Relaxed crystal structures

K2MgB4N4H20 (I41/a), relaxed in r2SCAN:
{"group": "I4_1/a", "origin": 2, "cell": {"a": 9.523, "c": 13.433}, "sites": [["K", "8c", 0, 0, 0], ["Mg", "4b", 0, 0.25, 0.625], ["B", "16f", 0.0217, -0.0092, 0.7545], ["N", "16f", 0.1114, 0.1211, 0.7217], ["H", "16f", -0.0072, 0.0906, 0.316], ["H", "16f", 0.076, 0.4257, 0.1765], ["H", "16f", 0.0717, 0.3872, 0.4669], ["H", "16f", 0.095, 0.4704, 0.7822], ["H", "16f", 0.1596, 0.4557, 0.5564]]}

CaB3N4H (P21/c), relaxed in r2SCAN:
{"group": "P2_1/c", "cell": {"a": 10.79, "b": 4.423, "c": 7.917, "beta": 90.83}, "sites": [["Ca", "4e", 0.3842, 0.1111, 0.6262], ["B", "4e", 0.0574, -0.1665, 0.2698], ["B", "4e", 0.1662, 0.3312, 0.3186], ["B", "4e", 0.282, -0.1536, 0.3524], ["N", "4e", 0.0539, 0.1651, 0.2732], ["N", "4e", 0.1708, 0.6649, 0.3086], ["N", "4e", 0.2767, 0.1692, 0.3587], ["N", "4e", 0.4043, 0.7262, 0.3954], ["H", "4e", 0.3963, 0.4993, 0.4145]]}

BaB3N4H (Pnma), relaxed in r2SCAN:
{"group": "Pnma", "cell": {"a": 4.413, "b": 4.585, "c": 23.373}, "sites": [["Ba", "4c", 0.2294, 0.25, 0.0615], ["B", "4c", 0.1433, 0.25, 0.8848], ["B", "4c", 0.1538, 0.25, 0.7774], ["B", "4c", 0.1556, 0.25, 0.6702], ["N", "4c", 0.2637, 0.25, 0.943], ["N", "4c", 0.3198, 0.25, 0.6179], ["N", "4c", 0.3217, 0.25, 0.7241], ["N", "4c", 0.322, 0.25, 0.8311], ["H", "4c", 0.4946, 0.25, 0.9371]]}

NaB4N4H (P21/c), relaxed in r2SCAN:
{"group": "P2_1/c", "cell": {"a": 4.094, "b": 4.363, "c": 24.096, "beta": 84.53}, "sites": [["Na", "4e", 0.2743, 0.6469, 0.4644], ["B", "4e", -0.0318, 0.5649, 0.276], ["B", "4e", -0.0927, 0.0653, 0.3274], ["B", "4e", -0.1552, 0.5604, 0.3806], ["B", "4e", -0.2037, 0.0821, 0.4297], ["N", "4e", -0.0316, 0.8977, 0.2757], ["N", "4e", -0.0946, 0.3978, 0.3278], ["N", "4e", -0.1504, 0.898, 0.3795], ["N", "4e", -0.2097, 0.4012, 0.4327], ["H", "4e", -0.2424, 0.936, 0.4731]]}

SrB4N5H (P21/c), relaxed in r2SCAN:
{"group": "P2_1/c", "cell": {"a": 4.194, "b": 4.383, "c": 27.941, "beta": 86.88}, "sites": [["Sr", "4e", 0.275, 0.2174, 0.4528], ["B", "4e", -0.0316, 0.3607, 0.2718], ["B", "4e", -0.0949, -0.1392, 0.3166], ["B", "4e", -0.1566, 0.359, 0.3603], ["B", "4e", -0.2057, -0.1302, 0.4057], ["N", "4e", -0.0329, 0.6932, 0.2723], ["N", "4e", -0.0952, 0.1932, 0.3158], ["N", "4e", -0.1528, 0.6927, 0.3612], ["N", "4e", -0.2103, 0.195, 0.404], ["N", "4e", -0.2455, 0.7488, 0.4547], ["H", "4e", -0.2333, 0.5169, 0.4491]]}

Li2B4N5H (Pnma), relaxed in PBEsol:
{"group": "Pnma", "cell": {"a": 4.419, "b": 3.802, "c": 25.621}, "sites": [["Li", "4c", 0.1639, 0.25, 0.0001], ["Li", "4c", 0.1642, 0.25, 0.5577], ["B", "4c", 0.3788, 0.25, 0.1283], ["B", "4c", 0.3807, 0.25, 0.2259], ["B", "4c", 0.3806, 0.25, 0.3233], ["B", "4c", 0.3896, 0.25, 0.4211], ["N", "4c", 0.2125, 0.25, 0.1774], ["N", "4c", 0.2124, 0.25, 0.3723], ["N", "4c", 0.2126, 0.25, 0.2746], ["N", "4c", 0.2157, 0.25, 0.0798], ["N", "4c", 0.2513, 0.25, 0.4731], ["H", "4c", 0.0232, 0.25, 0.4629]]}

Na2B4N5H (Pnma), relaxed in PBEsol:
{"group": "Pnma", "cell": {"a": 4.412, "b": 4.304, "c": 27.921}, "sites": [["Na", "4c", 0.2064, 0.25, 0.0024], ["Na", "4c", 0.0203, 0.25, 0.5918], ["B", "4c", 0.3691, 0.25, 0.1382], ["B", "4c", 0.3731, 0.25, 0.228], ["B", "4c", 0.3733, 0.25, 0.3176], ["B", "4c", 0.3895, 0.25, 0.4091], ["N", "4c", 0.205, 0.25, 0.1836], ["N", "4c", 0.2068, 0.25, 0.3628], ["N", "4c", 0.2052, 0.25, 0.2727], ["N", "4c", 0.2126, 0.25, 0.0939], ["N", "4c", 0.2422, 0.25, 0.4556], ["H", "4c", 0.0148, 0.25, 0.4446]]}

Na2B4N5H (Pnma), relaxed in r2SCAN:
{"group": "Pnma", "cell": {"a": 4.412, "b": 4.257, "c": 27.898}, "sites": [["Na", "4c", 0.2064, 0.25, 0.0032], ["Na", "4c", 0.0146, 0.25, 0.5912], ["B", "4c", 0.3654, 0.25, 0.1382], ["B", "4c", 0.3697, 0.25, 0.228], ["B", "4c", 0.37, 0.25, 0.3175], ["B", "4c", 0.3881, 0.25, 0.409], ["N", "4c", 0.2017, 0.25, 0.1836], ["N", "4c", 0.2035, 0.25, 0.3628], ["N", "4c", 0.2018, 0.25, 0.2727], ["N", "4c", 0.2095, 0.25, 0.0941], ["N", "4c", 0.2422, 0.25, 0.4556], ["H", "4c", 0.0182, 0.25, 0.4454]]}

K2B4N5H (Pnma), relaxed in r2SCAN:
{"group": "Pnma", "cell": {"a": 4.423, "b": 5.191, "c": 28.85}, "sites": [["K", "4c", 0.2138, 0.25, -0.0028], ["K", "4c", 0.0134, 0.25, 0.6097], ["B", "4c", 0.3506, 0.25, 0.1412], ["B", "4c", 0.3544, 0.25, 0.2287], ["B", "4c", 0.3546, 0.25, 0.3155], ["B", "4c", 0.3724, 0.25, 0.4045], ["N", "4c", 0.187, 0.25, 0.1857], ["N", "4c", 0.1886, 0.25, 0.3589], ["N", "4c", 0.1866, 0.25, 0.2719], ["N", "4c", 0.1936, 0.25, 0.0991], ["N", "4c", 0.2249, 0.25, 0.4487], ["H", "4c", 0.0016, 0.25, 0.4384]]}

K2B4N5H (P21/c), relaxed in r2SCAN:
{"group": "P2_1/n", "cell": {"a": 5.749, "b": 4.379, "c": 27.425, "beta": 71.56}, "sites": [["K", "4e", 0.2944, 0.2543, -0.0149], ["K", "4e", 0.2792, 0.2614, 0.6205], ["B", "4e", 0.281, 0.3961, 0.1322], ["B", "4e", 0.252, 0.3966, 0.2271], ["B", "4e", 0.2342, 0.396, 0.32], ["B", "4e", 0.2667, 0.4181, 0.4095], ["N", "4e", 0.2626, 0.2308, 0.181], ["N", "4e", 0.2224, 0.2323, 0.3661], ["N", "4e", 0.2409, 0.2296, 0.2734], ["N", "4e", 0.3025, 0.2348, 0.087], ["N", "4e", 0.39, 0.2933, 0.4427], ["H", "4e", 0.3829, 0.0638, 0.4365]]}

K2B3N4H (P21/c), relaxed in r2SCAN:
{"group": "P2_1/n", "cell": {"a": 5.796, "b": 4.404, "c": 22.398, "beta": 68.8}, "sites": [["K", "4e", 0.2001, 0.7505, 0.5187], ["K", "4e", 0.2593, 0.2513, 0.6433], ["B", "4e", 0.2474, 0.3958, 0.279], ["B", "4e", 0.2444, 0.8956, 0.3363], ["B", "4e", 0.2888, 0.4168, 0.3876], ["N", "4e", 0.2573, 0.7302, 0.2769], ["N", "4e", 0.2453, 0.2316, 0.3349], ["N", "4e", 0.2256, 0.734, 0.3917], ["N", "4e", 0.4012, 0.2895, 0.4292], ["H", "4e", 0.3883, 0.0618, 0.422]]}

BaB4N5H (Pnma), relaxed in PBEsol:
{"group": "Pnma", "cell": {"a": 4.389, "b": 4.522, "c": 28.357}, "sites": [["Ba", "4c", 0.2302, 0.25, 0.0493], ["B", "4c", 0.1299, 0.25, 0.9053], ["B", "4c", 0.6399, 0.25, 0.8601], ["B", "4c", 0.1383, 0.25, 0.8165], ["B", "4c", 0.6383, 0.25, 0.7717], ["N", "4c", 0.2556, 0.25, 0.9531], ["N", "4c", 0.8041, 0.25, 0.9035], ["N", "4c", 0.3062, 0.25, 0.8608], ["N", "4c", 0.8059, 0.25, 0.8157], ["N", "4c", 0.3059, 0.25, 0.7723], ["H", "4c", 0.4907, 0.25, 0.9462]]}

BaB4N5H (Pnma), relaxed in r2SCAN:
{"group": "Pnma", "cell": {"a": 4.392, "b": 4.581, "c": 28.383}, "sites": [["Ba", "4c", 0.2289, 0.25, 0.0506], ["B", "4c", 0.143, 0.25, 0.905], ["B", "4c", 0.6549, 0.25, 0.8598], ["B", "4c", 0.153, 0.25, 0.8164], ["B", "4c", 0.6531, 0.25, 0.7717], ["N", "4c", 0.2639, 0.25, 0.953], ["N", "4c", 0.8186, 0.25, 0.9029], ["N", "4c", 0.321, 0.25, 0.8607], ["N", "4c", 0.8207, 0.25, 0.8154], ["N", "4c", 0.3207, 0.25, 0.7723], ["H", "4c", 0.4959, 0.25, 0.948]]}

BaB4N5H (P21/c), relaxed in r2SCAN:
{"group": "P2_1/n", "cell": {"a": 4.583, "b": 4.391, "c": 30.454, "beta": 111.92}, "sites": [["Ba", "4e", 0.3715, 0.2295, 0.0509], ["B", "4e", 0.0206, 0.1427, 0.9046], ["B", "4e", -0.0667, 0.6547, 0.8594], ["B", "4e", -0.1378, 0.1528, 0.8161], ["B", "4e", -0.2136, 0.6529, 0.7716], ["N", "4e", 0.1235, 0.2638, 0.9528], ["N", "4e", 0.0088, 0.8184, 0.9024], ["N", "4e", -0.0591, 0.3208, 0.8604], ["N", "4e", -0.1401, 0.8204, 0.8152], ["N", "4e", -0.213, 0.3205, 0.7722], ["H", "4e", 0.1187, 0.4957, 0.9478]]}

BaB4N5H (P21/c), relaxed in r2SCAN:
{"group": "P2_1/c", "cell": {"a": 14.62, "b": 4.391, "c": 9.481, "beta": 114.45}, "sites": [["Ba", "4e", 0.3899, 0.314, 0.5687], ["B", "4e", 0.0422, 0.3159, 0.2505], ["B", "4e", 0.1298, -0.1842, 0.2536], ["B", "4e", 0.2137, 0.3136, 0.2502], ["B", "4e", 0.3066, -0.1716, 0.2693], ["N", "4e", 0.0433, 0.6483, 0.2501], ["N", "4e", 0.1274, 0.1484, 0.2512], ["N", "4e", 0.2181, 0.6481, 0.2622], ["N", "4e", 0.2995, 0.1517, 0.2589], ["N", "4e", 0.4034, 0.6989, 0.2916], ["H", "4e", 0.3912, 0.4685, 0.2961]]}
